Relaxed surfaces of Zr2Hg3In3 (P4mm)

Miller indices refer to the conventional cell with roughly a = 4.4 Å, c = 8.9 Å. A slab's termination, or an adsorbate's site, needn't be the most stable one. Unless it was free, the lattice is the bulk crystal's, which may come from another functional.

A (112) slab (12 Hg, 12 In and 8 Zr atoms), relaxed in r2SCAN+rVV10 with the first 16 atoms held:
32
Lattice="6.2289 0 0 0 10.7587 0 0 0 22.7015" pbc="T T F"
In 3.114 10.664 10.039
Zr 0 0.023 10.123
In 1.557 2.691 10.107
In 4.672 2.691 10.107
Zr 3.114 5.321 10.065
Hg 0 5.374 10.103
Hg 1.557 8.015 10.069
Hg 4.672 8.015 10.069
In 1.557 0.887 12.647
In 4.672 0.887 12.647
Zr 0 3.518 12.605
Hg 3.114 3.57 12.642
Hg 1.557 6.212 12.608
Hg 4.672 6.212 12.608
In 0 8.861 12.579
Zr 3.114 8.978 12.662
In 0 1.713 7.295
In 1.549 4.436 7.301
In 4.68 4.436 7.301
Hg 1.539 9.769 7.363
Hg 4.69 9.769 7.363
Hg 3.114 7.128 7.468
Zr 0 7.077 7.727
Zr 3.114 1.804 7.756
Zr 3.114 1.699 14.995
Zr 0 7.202 14.977
Hg 1.553 4.437 15.279
Hg 4.676 4.437 15.279
Hg 0 1.744 15.393
In 3.114 7.095 15.356
In 1.542 9.851 15.46
In 4.687 9.851 15.46

A (111) slab (12 Hg, 12 In and 8 Zr atoms), relaxed in r2SCAN+rVV10 with the first 10 atoms held:
32
Lattice="6.2289 0 0 3.1145 9.3086 0 0 0 26.7399" pbc="T T F"
In 4.672 4.673 11.925
In 7.786 4.673 11.925
In 3.114 1.975 12.619
Zr 6.229 2.11 12.667
Hg 4.672 8.743 13.37
Hg 7.786 8.743 13.37
Hg 3.114 6.211 14.123
Zr 6.229 6.15 14.102
In 1.557 3.631 14.86
In 4.672 3.631 14.86
Hg 1.905 1.426 7.653
Hg 3.167 8.173 8.138
Zr 6.216 8.204 8.483
In 7.788 5.603 8.676
In 4.67 5.576 8.769
In 6.196 3.049 9.504
Zr 3.086 3.148 9.841
Hg 4.716 0.577 10.218
Hg 1.504 0.431 10.563
Hg 6.27 7.143 11.169
Zr 3.112 7.186 11.186
In 6.259 1.041 15.528
Zr 3.122 1.087 15.492
Hg 7.7 7.788 16.208
Hg 4.704 7.649 16.562
Zr 3.094 5.128 16.95
Hg 6.186 5.14 17.277
In 4.615 2.684 18.003
In 1.529 2.707 18.087
Zr 6.167 0.078 18.267
In 3.075 0.031 18.653
Hg 8.156 6.792 19.106

A (001) slab (6 Hg, 6 In and 4 Zr atoms), relaxed in r2SCAN+rVV10 with the first 8 atoms held:
16
Lattice="4.4045 0 0 0 4.4045 0 0 0 30.4017" pbc="T T F"
Zr 0 0 11.931
Hg 2.202 2.202 11.995
Hg 2.202 0 14.13
Hg 0 2.202 14.13
In 2.202 2.202 16.272
Zr 0 0 16.416
In 2.202 0 18.582
In 0 2.202 18.582
In 2.202 2.202 7.294
Zr 0 0 7.759
In 2.202 0 9.793
In 0 2.202 9.793
Zr 0 0 20.748
Hg 2.202 2.202 20.706
Hg 2.202 0 22.943
Hg 0 2.202 22.943

A (100) slab (9 Hg, 9 In and 6 Zr atoms), relaxed in r2SCAN+rVV10 with the first 8 atoms held:
24
Lattice="4.4045 0 0 0 8.7721 0 0 0 26.0113" pbc="T T F"
Hg 2.202 2.164 11.905
Zr 0 4.451 11.905
In 2.202 6.617 11.905
Zr 0 8.738 11.905
Hg 2.202 0.03 14.107
Hg 0 2.164 14.107
In 2.202 4.307 14.107
In 0 6.617 14.107
In 2.202 6.575 7.197
Hg 2.202 2.174 7.288
Zr 0 8.71 7.623
Zr 0 4.45 7.679
Hg 2.202 0 9.634
Hg 0 2.157 9.638
In 2.202 4.314 9.697
In 0 6.608 9.689
Zr 0 4.434 16.234
Hg 2.202 2.211 16.292
In 2.202 6.561 16.353
Zr 0 8.737 16.355
Hg 0 2.237 18.431
Hg 2.202 0.002 18.488
In 2.202 4.408 18.639
In 0 6.553 18.689

A (223) slab (24 Hg, 24 In and 16 Zr atoms), relaxed in r2SCAN+rVV10 with the first 24 atoms held:
64
Lattice="6.2289 0 0 3.1145 19.877 0 0 0 25.9957" pbc="T T F"
In 4.672 14.315 10.968
In 7.786 14.315 10.968
In 3.114 11.544 11.256
Zr 6.229 11.671 11.324
Hg 1.557 8.921 11.623
Hg 4.672 8.921 11.623
Zr 3.114 6.248 11.964
Hg 6.229 6.305 11.995
In 1.557 3.645 12.342
In 4.672 3.645 12.342
In 3.114 0.873 12.631
Zr 6.229 1 12.698
Hg 4.672 18.127 12.998
Hg 7.786 18.127 12.998
Zr 6.229 15.455 13.339
Hg 3.114 15.512 13.369
In 4.672 12.851 13.716
In 7.786 12.851 13.716
In 6.229 10.08 14.005
Zr 3.114 10.207 14.073
Hg 1.557 7.457 14.372
Hg 4.672 7.457 14.372
Hg 3.114 4.841 14.744
Zr 6.229 4.784 14.713
Hg 1.895 1.033 7.643
Hg 3.191 18.284 7.753
In 7.796 15.662 7.924
In 4.696 15.632 7.982
Zr 6.236 18.299 8.099
In 6.242 12.965 8.305
Hg 4.689 10.324 8.714
Hg 7.762 10.31 8.716
Zr 3.12 13.119 8.753
Hg 3.116 7.74 9.131
In 4.662 5.05 9.337
In 1.551 5.069 9.308
Zr 6.221 7.699 9.417
In 6.189 2.413 9.696
Hg 7.841 19.733 10.044
Zr 3.083 2.458 10.051
Hg 4.622 19.529 10.372
Zr 3.102 16.916 10.603
Hg 6.262 16.867 10.592
In 1.529 2.158 15.107
In 4.719 2.151 15.122
Zr 6.241 19.444 15.344
In 3.155 19.367 15.364
Hg 7.696 16.761 15.662
Zr 3.1 13.983 16.02
Hg 4.708 16.538 16.019
Hg 6.198 13.947 16.323
Zr 6.221 8.746 16.599
In 4.661 11.394 16.723
In 7.775 11.399 16.766
In 3.109 8.648 16.997
Hg 1.53 6.044 17.24
Zr 3.106 3.317 17.293
Hg 4.67 6.035 17.255
Hg 6.222 3.423 17.753
Zr 3.066 18.031 17.936
In 1.529 0.81 18.116
In 4.649 0.811 18.081
In 6.202 17.977 18.304
Hg 8.131 15.353 18.367

A (113) slab (15 Hg, 15 In and 10 Zr atoms), relaxed in r2SCAN+rVV10 with the first 16 atoms held:
40
Lattice="6.2289 0 0 3.1145 12.8159 0 0 0 25.1626" pbc="T T F"
Zr 3.114 3.71 10.73
Hg 6.229 3.754 10.777
Hg 1.557 6.35 11.267
Hg 4.672 6.35 11.267
In 3.114 8.952 11.763
Zr 6.229 9.051 11.868
In 4.672 11.669 12.382
In 7.786 11.669 12.382
Zr 6.229 1.44 12.862
Hg 3.114 1.484 12.909
Hg 1.557 4.08 13.399
Hg 4.672 4.08 13.399
In 6.229 6.682 13.895
Zr 3.114 6.78 14
In 4.672 9.398 14.514
In 7.786 9.398 14.514
In 6.227 0.644 7.458
Zr 3.113 0.808 7.852
In 1.523 3.392 7.859
In 4.704 3.391 7.86
Hg 3.113 5.958 8.52
Zr 6.227 5.902 8.79
Hg 4.662 8.534 8.958
Hg 7.79 8.536 8.956
In 6.228 11.085 9.417
Zr 3.114 11.305 9.798
In 1.526 1.138 10.261
In 4.703 1.137 10.26
Hg 3.112 12.069 14.929
Zr 6.228 11.993 14.97
Hg 1.548 1.847 15.818
Hg 4.69 1.848 15.828
Zr 6.231 4.519 15.904
In 3.115 4.384 16.263
In 4.676 6.989 16.896
In 7.785 6.99 16.895
Zr 3.115 9.636 16.97
Hg 6.229 9.45 17.402
Hg 4.651 12.112 17.602
Hg 7.803 12.11 17.602

A (212) slab (18 Hg, 18 In and 12 Zr atoms), relaxed in r2SCAN+rVV10 with the first 16 atoms held:
48
Lattice="9.8158 0 0 -1.9764 9.6485 0 0 0 24.9125" pbc="T T F"
Zr 2.001 2.421 11.134
In 3.937 4.828 11.123
Zr 5.832 7.227 11.094
Hg 7.797 9.64 11.096
Hg 6.878 0.404 12.019
Hg 8.785 2.805 11.994
In 0.884 5.208 11.974
In 2.949 7.641 12.022
In 3.937 0.806 12.92
Zr 5.832 3.205 12.891
Hg 7.797 5.618 12.893
Zr 0.025 8.048 12.931
In 0.884 1.186 13.771
In 2.949 3.62 13.819
Hg 4.902 6.031 13.815
Hg 6.809 8.432 13.791
In 5.876 3.184 7.384
Hg 0.048 7.918 7.564
Zr 3.887 0.852 7.811
Zr 7.773 5.582 7.8
In 2.853 3.663 8.203
In 4.809 6.019 8.171
Hg 6.879 8.462 8.291
Hg 0.866 1.176 8.37
Hg 0.019 3.976 8.985
In 3.979 8.8 9.057
Zr 7.784 1.642 9.351
Zr 1.973 6.422 9.422
In 4.92 2.04 10.244
Hg 6.78 4.401 10.215
In 0.893 9.221 10.245
Hg -1.045 6.827 10.253
Hg 7.791 1.693 14.613
Zr 0.015 4.062 14.673
In 1.906 6.447 14.671
Zr 3.853 8.831 14.697
Hg 4.898 1.99 15.829
Hg 6.821 4.329 15.847
In -1.027 6.82 15.797
In 1.001 9.223 15.879
Zr 0.033 0.024 16.296
Zr 3.865 4.793 16.33
Hg 6.019 7.04 16.734
In 2.067 2.328 16.775
Hg 7.047 0.274 17.214
Hg 3.084 7.482 17.3
In 8.895 2.69 17.353
In 1.078 5.163 17.447

A (223) slab (24 Hg, 24 In and 16 Zr atoms), relaxed in r2SCAN+rVV10 with the first 24 atoms held:
64
Lattice="6.2289 0 0 3.1145 19.877 0 0 0 25.6547" pbc="T T F"
In 6.229 13.008 10.915
Zr 3.114 13.135 10.983
Hg 4.672 10.385 11.282
Hg 7.786 10.385 11.282
Zr 6.229 7.712 11.623
Hg 3.114 7.769 11.654
In 1.557 5.109 12.001
In 4.672 5.109 12.001
In 6.229 2.337 12.29
Zr 3.114 2.464 12.357
Hg 4.672 19.591 12.657
Hg 7.786 19.591 12.657
Zr 3.114 16.919 12.998
Hg 6.229 16.976 13.028
In 4.672 14.315 13.376
In 7.786 14.315 13.376
In 3.114 11.544 13.664
Zr 6.229 11.671 13.732
Hg 1.557 8.921 14.031
Hg 4.672 8.921 14.031
Zr 3.114 6.248 14.372
Hg 6.229 6.305 14.403
In 1.557 3.645 14.75
In 4.672 3.645 14.75
Hg 6.222 19.623 7.448
In 4.653 17.051 7.598
In 7.796 17.051 7.598
Zr 3.109 19.681 7.763
In 3.112 14.368 7.937
Hg 4.65 11.75 8.356
Hg 7.805 11.75 8.352
Zr 6.226 14.554 8.408
Hg 6.228 9.19 8.781
In 1.558 6.522 8.997
In 4.67 6.521 8.995
Zr 3.114 9.161 9.08
In 3.113 3.877 9.331
Hg 1.593 1.315 9.708
Hg 4.632 1.316 9.71
Zr 6.228 3.941 9.758
Hg 3.118 18.39 10.28
Zr 6.231 18.398 10.301
In 4.636 15.794 10.58
In 7.821 15.794 10.579
In 3.116 1.022 15.062
Zr 6.231 1.042 15.056
Hg 4.626 18.208 15.334
Hg 7.837 18.207 15.335
Zr 6.228 15.477 15.732
Hg 3.114 15.384 15.975
Zr 3.114 10.208 16.261
In 4.682 12.843 16.389
In 7.774 12.844 16.393
In 6.228 10.112 16.658
Hg 1.566 7.506 16.908
Hg 4.662 7.506 16.907
Zr 6.228 4.771 16.968
Hg 3.114 4.882 17.383
Zr 6.228 19.462 17.601
In 1.57 2.287 17.804
In 4.658 2.286 17.803
Hg 4.713 16.89 18.03
Hg 7.737 16.888 18.031
In 3.113 19.496 18.027

A (102) slab (12 Hg, 12 In and 8 Zr atoms), relaxed in r2SCAN+rVV10 with the first 12 atoms held:
32
Lattice="4.4045 0 0 0 12.4318 0 0 0 27.5148" pbc="T T F"
Zr 0 3.045 12.194
Hg 0 6.156 12.198
In 0 12.419 12.245
Zr 0 9.33 12.264
In 2.202 7.668 13.716
Hg 2.202 1.529 13.793
Hg 2.202 4.596 13.752
In 2.202 10.859 13.799
Hg 0 3.035 15.306
Zr 0 12.355 15.302
Zr 0 6.209 15.372
In 0 9.298 15.353
Hg 2.202 7.226 7.534
In 2.202 1.019 7.604
In 0 3.187 8.8
Hg 0 9.208 8.809
Zr 0 6.178 9.198
Zr 0 0.021 9.283
In 2.202 10.724 10.433
Hg 2.202 4.598 10.505
In 2.202 1.635 10.662
Hg 2.202 7.725 10.665
In 2.202 4.659 16.823
Hg 2.202 10.842 16.825
Hg 2.202 1.432 17.135
In 2.202 7.681 17.063
Zr 0 3.12 18.261
Zr 0 9.253 18.348
Hg 0 12.352 18.626
In 0 6.232 18.777
In 2.202 4.155 19.889
Hg 2.202 10.447 19.927

A (214) slab (21 Hg, 21 In and 14 Zr atoms), relaxed in r2SCAN+rVV10 with the first 20 atoms held:
56
Lattice="9.8488 0 0 3.9395 11.791 0 0 0 25.3364" pbc="T T F"
Hg 4.924 4.971 11.197
Zr 5.909 7.923 11.194
In 6.894 10.817 11.242
Zr 3.94 1.954 11.26
In 6.894 2.719 11.896
Hg 7.879 5.629 11.93
Hg 8.864 8.533 11.969
In 9.849 11.475 11.975
In 8.864 0.342 12.707
Zr 9.849 3.27 12.725
Hg 10.834 6.287 12.663
Zr 11.819 9.239 12.659
In 1.97 1 13.44
In 2.955 4.035 13.362
Hg 3.94 6.945 13.395
Hg 4.924 9.849 13.435
Hg 6.894 7.603 14.128
Zr 7.879 10.555 14.124
In 4.924 1.658 14.173
Zr 5.909 4.586 14.191
Hg 10.954 4.985 7.606
In 13.006 10.903 7.629
In 4.888 8.217 8.048
Hg 3.055 2.475 8.12
Zr 3.898 5.351 8.484
Zr 5.964 11.138 8.515
In 4.958 0.108 8.78
Hg 5.964 3.058 8.837
In 7.932 8.82 8.811
Hg 6.934 5.965 8.855
In 10.81 9.493 9.446
Hg 8.813 3.709 9.528
Zr 9.854 6.613 9.848
Zr 7.829 0.642 9.881
In 0.926 1.495 10.279
Hg 2.875 7.374 10.256
Hg 1.962 4.309 10.537
In 3.928 10.137 10.518
In 8.858 5.278 14.811
Hg 10.827 11.178 14.792
In 7.978 2.374 15.043
Hg 9.996 8.249 15.162
Zr 9.859 0.071 15.5
Zr 1.986 5.853 15.539
Hg 3.012 8.866 15.842
In 10.832 2.951 15.992
Hg 2.863 0.756 16.518
In 4.836 6.594 16.527
Hg 5.857 9.605 16.535
In 3.916 3.657 16.591
Zr 7.771 7.239 16.839
Zr 5.932 1.42 16.915
Hg 8.856 10.356 17.156
In 6.918 4.278 17.335
In 9.858 5.382 17.721
Hg 11.9 11.184 17.692

A (213) slab (21 Hg, 21 In and 14 Zr atoms), relaxed in r2SCAN+rVV10 with the first 20 atoms held:
56
Lattice="9.8488 0 0 -1.9698 10.5768 0 0 0 26.0317" pbc="T T F"
Hg 2.955 1.506 11.143
In 1.97 6.74 11.18
Zr 3.94 4.43 11.548
In 2.955 9.756 11.523
Hg 5.909 2.057 11.96
In 4.924 7.29 11.997
Hg 6.894 4.927 12.401
Zr 5.909 10.187 12.42
Hg 8.864 2.607 12.777
In 7.879 7.84 12.814
In 0.985 0.28 13.157
Zr 0 5.531 13.182
Hg 1.97 3.157 13.593
In 0.985 8.39 13.631
Hg 2.955 6.028 14.035
Zr 3.94 0.711 14.054
Hg 4.924 3.708 14.41
In 3.94 8.941 14.448
In 6.894 1.38 14.79
Zr 5.909 6.631 14.816
Hg 8.971 1.631 7.631
In -0.007 4.621 7.721
Zr 8.029 6.98 7.8
Hg -0.904 9.916 7.798
In 1.11 7.594 8.114
In 2.955 5.118 8.401
Zr 1.889 2.252 8.49
Hg 1.952 10.484 8.518
Hg 4.903 2.748 8.919
Hg 6.783 0.428 9.251
In 5.858 5.585 9.28
Zr 3.89 7.994 9.301
In 6.814 8.772 9.777
Zr 7.886 3.352 9.922
Hg -0.023 0.944 10.444
In -0.978 6.218 10.414
Hg 0.981 3.944 10.684
Zr -0.025 9.102 10.866
Hg 7.959 4.292 15.263
In 6.849 9.552 15.261
Zr 0.024 1.846 15.569
Hg -0.996 7.174 15.576
In 0.076 10.106 16.185
Hg 1.04 4.819 16.296
Zr 1.954 7.744 16.392
In 2.96 2.483 16.682
Hg 3.963 5.324 17.04
Zr 5.932 2.917 17.083
In 4.88 0.014 17.173
Hg 4.8 8.216 17.45
Hg 6.932 5.925 17.827
In 7.745 0.529 17.945
Zr 7.859 8.838 17.907
In 8.732 3.454 18.087
Hg 0.046 6.773 18.499
In 0.833 1.045 18.589

A (212) slab (18 Hg, 18 In and 12 Zr atoms), relaxed in r2SCAN+rVV10 with the first 16 atoms held:
48
Lattice="9.8158 0 0 -1.9764 9.6485 0 0 0 24.9418" pbc="T T F"
In 0.884 1.186 11.094
In 2.949 3.62 11.142
Hg 4.902 6.031 11.139
Hg 6.809 8.432 11.114
Hg 7.797 1.597 12.013
In 1.961 6.434 12.04
Zr 3.856 8.832 12.011
Zr 0.025 4.026 12.051
Hg 4.902 2.009 12.935
Hg 6.809 4.411 12.911
In -1.092 6.814 12.891
In 0.973 9.247 12.939
Zr 0.025 0.005 13.848
In 1.961 2.412 13.837
Zr 3.856 4.811 13.807
Hg 5.821 7.224 13.81
In 4.788 2.068 7.567
Hg 6.758 4.599 7.582
In 0.718 9.4 7.599
Hg -1.251 7.018 7.656
Hg 9.556 0.203 8.104
In 3.77 4.921 8.221
Zr 1.953 2.442 8.642
Zr 5.821 7.205 8.634
Hg 6.81 0.396 9.076
In 0.856 5.223 9.114
In 2.895 7.696 9.052
Hg 8.773 2.862 9.176
Zr 5.83 3.219 10.21
In 3.957 0.785 10.269
Hg 7.842 5.574 10.317
Zr 0.054 8.003 10.296
Hg 6.86 0.341 14.679
In 8.806 2.826 14.654
In 0.947 5.213 14.699
Hg 2.908 7.644 14.698
Zr 3.885 0.764 15.547
Zr 7.883 5.613 15.56
Hg 5.805 3.193 15.906
In -0.119 8.086 15.893
Hg 4.923 5.998 16.563
Hg 2.915 3.565 16.667
In 6.774 8.359 16.729
In 1.072 1.218 16.773
Zr 7.912 1.597 17.113
Zr 1.939 6.402 17.15
Hg 3.772 8.95 17.406
In -0.013 4.033 17.537
